Relaxed structures from a DFT study of the (103)[010] symmetric tilt grain boundary in C11b MoSi2

They can include metastable forms and reference structures, such as a clean host or a free molecule. Learned potentials proposed many of the starting structures, and made any amorphous part.

One form of the boundary (MoSi2), relaxed in r2SCAN:
{"group": "C222_1", "cell": {"a": 3.202, "b": 12.385, "c": 24.246}, "sites": [["Mo", "4a", 0.0127, 0.5, 0], ["Mo", "4b", 0, 0.1007, 0.75], ["Mo", "8c", 0.0127, 0.2995, 0.0834], ["Mo", "8c", 0.0213, 0.0997, 0.1666], ["Si", "4b", 0, 0.2362, 0.25], ["Si", "4b", 0, 0.4385, 0.75], ["Si", "8c", 0.011, 0.4338, 0.1667], ["Si", "8c", 0.0116, 0.2342, 0.8333], ["Si", "8c", 0.0125, 0.366, 0.9162], ["Si", "8c", 0.013, 0.0345, 0.9173], ["Si", "8c", 0.0133, 0.1659, 0.9994]]}

The boundary's supercell (60 Mo and 120 Si atoms), relaxed in r2SCAN:
180
Lattice="8.0044 6.1925 0 -8.0044 6.1925 0 0 0 24.2458" pbc="T T T"
Si -0.76 1.042 1.024
Mo -2.363 3.096 1.009
Mo 0.839 3.096 1.009
Si -3.962 5.151 0.994
Si -0.761 5.15 0.993
Si 2.441 5.151 0.994
Si 5.643 5.151 0.993
Si -5.563 7.234 1.024
Si -2.362 7.234 1.024
Si 0.841 7.234 1.024
Si 4.042 7.234 1.024
Mo -3.964 9.289 1.009
Mo -0.762 9.288 1.009
Mo 2.44 9.288 1.009
Si 0.841 11.343 0.994
Si -0.761 2.67 3.016
Si 2.441 2.67 3.016
Si -5.565 4.756 3.04
Si -2.363 4.755 3.04
Si 0.838 4.756 3.041
Si 4.04 4.755 3.041
Mo -7.166 6.806 3.031
Mo -3.964 6.806 3.031
Mo -0.762 6.806 3.031
Mo 2.44 6.806 3.031
Mo 5.641 6.806 3.031
Si -2.362 8.862 3.016
Si 0.84 8.862 3.016
Si 4.041 8.862 3.016
Si -0.763 10.948 3.04
Mo -3.938 4.333 5.047
Mo -0.736 4.333 5.048
Mo 2.466 4.333 5.05
Mo -2.336 10.525 5.047
Mo 0.865 10.525 5.048
Si -2.368 2.277 5.05
Si 0.834 2.277 5.05
Si -5.568 6.389 5.051
Si -2.366 6.389 5.05
Si 0.835 6.389 5.051
Si 4.038 6.389 5.051
Si 7.239 6.389 5.051
Si -3.969 8.469 5.05
Si -0.767 8.469 5.05
Si 2.435 8.469 5.05
Mo -0.8 1.852 7.07
Si -2.401 3.86 7.07
Si 0.801 3.86 7.071
Si 4.002 3.86 7.07
Si -7.204 6.021 7.07
Si -4.002 6.021 7.07
Si -0.8 6.021 7.07
Si 2.402 6.022 7.071
Si 5.603 6.021 7.07
Mo -5.603 8.044 7.07
Mo -2.401 8.045 7.07
Mo 0.8 8.045 7.07
Mo 4.003 8.045 7.07
Si -0.801 10.053 7.07
Si 2.402 10.052 7.07
Si -2.434 2.277 9.09
Si 0.767 2.277 9.09
Mo -4.067 4.334 9.092
Mo -0.864 4.333 9.092
Mo 2.337 4.333 9.094
Mo 5.538 4.333 9.091
Si -5.638 6.389 9.09
Si -2.436 6.39 9.089
Si 0.766 6.389 9.09
Si 3.967 6.389 9.09
Si 7.169 6.389 9.089
Si -4.036 8.469 9.09
Si -0.834 8.469 9.09
Si 2.368 8.47 9.09
Mo 0.736 10.526 9.092
Mo 0.762 0.614 11.109
Si -0.84 2.67 11.125
Si 2.362 2.67 11.125
Si -5.641 4.756 11.1
Si -2.439 4.756 11.1
Si 0.763 4.756 11.1
Si 3.964 4.756 11.1
Mo -4.04 6.807 11.109
Mo -0.839 6.807 11.109
Mo 2.363 6.807 11.109
Mo 5.565 6.806 11.109
Si -2.44 8.863 11.124
Si 0.761 8.863 11.125
Si 3.963 8.863 11.124
Si -0.838 10.948 11.1
Si -0.841 1.042 13.117
Mo -2.44 3.096 13.131
Mo 0.762 3.096 13.132
Mo 3.964 3.096 13.132
Si -4.042 5.151 13.146
Si -0.841 5.151 13.147
Si 2.362 5.151 13.147
Si 5.563 5.151 13.146
Si -5.643 7.234 13.116
Si -2.441 7.234 13.116
Si 0.761 7.234 13.116
Si 3.962 7.234 13.117
Mo -0.839 9.289 13.132
Mo 2.363 9.289 13.132
Si 0.76 11.343 13.147
Si -4.041 3.523 15.138
Si -0.84 3.523 15.138
Si 2.362 3.522 15.138
Si -2.441 9.715 15.139
Si 0.761 9.715 15.139
Si 0.763 1.437 15.163
Mo -5.641 5.579 15.154
Mo -2.44 5.579 15.154
Mo 0.762 5.579 15.154
Mo 3.964 5.578 15.154
Mo 7.166 5.579 15.154
Si -4.04 7.629 15.163
Si -0.838 7.629 15.164
Si 2.363 7.63 15.163
Si 5.565 7.629 15.163
Mo -0.865 1.86 17.171
Mo 2.336 1.86 17.17
Si -2.435 3.916 17.173
Si 0.767 3.916 17.173
Si 3.969 3.916 17.173
Si -7.239 5.996 17.174
Si -4.038 5.996 17.174
Si -0.835 5.996 17.173
Si 2.366 5.996 17.173
Si 5.568 5.996 17.174
Mo -2.466 8.052 17.173
Mo 0.736 8.052 17.171
Mo 3.938 8.052 17.17
Si -0.834 10.108 17.173
Si 2.368 10.108 17.173
Si -2.402 2.333 19.192
Si 0.801 2.332 19.193
Mo -4.003 4.34 19.193
Mo -0.8 4.34 19.193
Mo 2.401 4.34 19.193
Mo 5.603 4.34 19.193
Si -5.603 6.364 19.193
Si -2.402 6.363 19.194
Si 0.8 6.363 19.193
Si 4.002 6.364 19.193
Si 7.204 6.364 19.193
Si -4.002 8.525 19.193
Si -0.801 8.525 19.194
Si 2.401 8.525 19.193
Mo 0.8 10.533 19.193
Mo -0.736 1.859 21.215
Si -2.368 3.915 21.213
Si 0.834 3.915 21.213
Si 4.036 3.915 21.213
Si -7.169 5.996 21.212
Si -3.967 5.996 21.213
Si -0.766 5.996 21.213
Si 2.436 5.995 21.212
Si 5.638 5.996 21.212
Mo -5.538 8.051 21.214
Mo -2.337 8.052 21.217
Mo 0.864 8.052 21.215
Mo 4.067 8.051 21.214
Si -0.767 10.108 21.213
Si 2.434 10.108 21.213
Si 0.838 1.437 23.223
Si -3.963 3.522 23.247
Si -0.761 3.522 23.247
Si 2.44 3.522 23.247
Mo -5.565 5.579 23.232
Mo -2.363 5.578 23.232
Mo 0.839 5.578 23.232
Mo 4.04 5.578 23.232
Si -3.964 7.629 23.223
Si -0.763 7.629 23.223
Si 2.439 7.629 23.223
Si 5.641 7.629 23.223
Si -2.362 9.715 23.248
Si 0.84 9.715 23.248
Mo -0.762 11.771 23.232

The cleaved cell (12 Mo and 24 Si atoms), relaxed in r2SCAN:
36
Lattice="3.2018 0 0 1.6009 6.1925 0 0 0 37.2458" pbc="T T F"
Si 4 3.859 7.486
Mo 2.4 1.826 7.596
Si 2.4 6.065 7.57
Si 2.4 0.215 9.529
Si 0.799 2.264 9.5
Mo 2.4 4.35 9.515
Si 4 4.762 11.527
Mo 0.799 0.625 11.567
Si 2.4 2.684 11.55
Si 2.4 1.043 13.555
Mo 4 3.1 13.572
Si 2.4 5.156 13.58
Si 0.799 1.439 15.602
Si 2.4 3.524 15.576
Mo 4 5.581 15.598
Mo 2.4 1.862 17.613
Si 4 3.917 17.612
Si 2.4 5.996 17.613
Si 2.4 0.172 19.634
Si 0.799 2.334 19.635
Mo 2.4 4.343 19.633
Mo 2.4 1.863 21.651
Si 4 3.919 21.656
Si 2.4 5.998 21.655
Si 0.799 1.441 23.669
Si 2.4 3.524 23.692
Mo 4 5.584 23.672
Si 2.4 1.053 25.719
Mo 4 3.109 25.68
Si 2.4 5.168 25.693
Mo 0.799 0.642 27.73
Si 2.4 2.699 27.717
Si 4 4.748 27.746
Mo 2.4 4.311 29.65
Si 0.799 2.357 29.675
Si 2.4 0.152 29.759
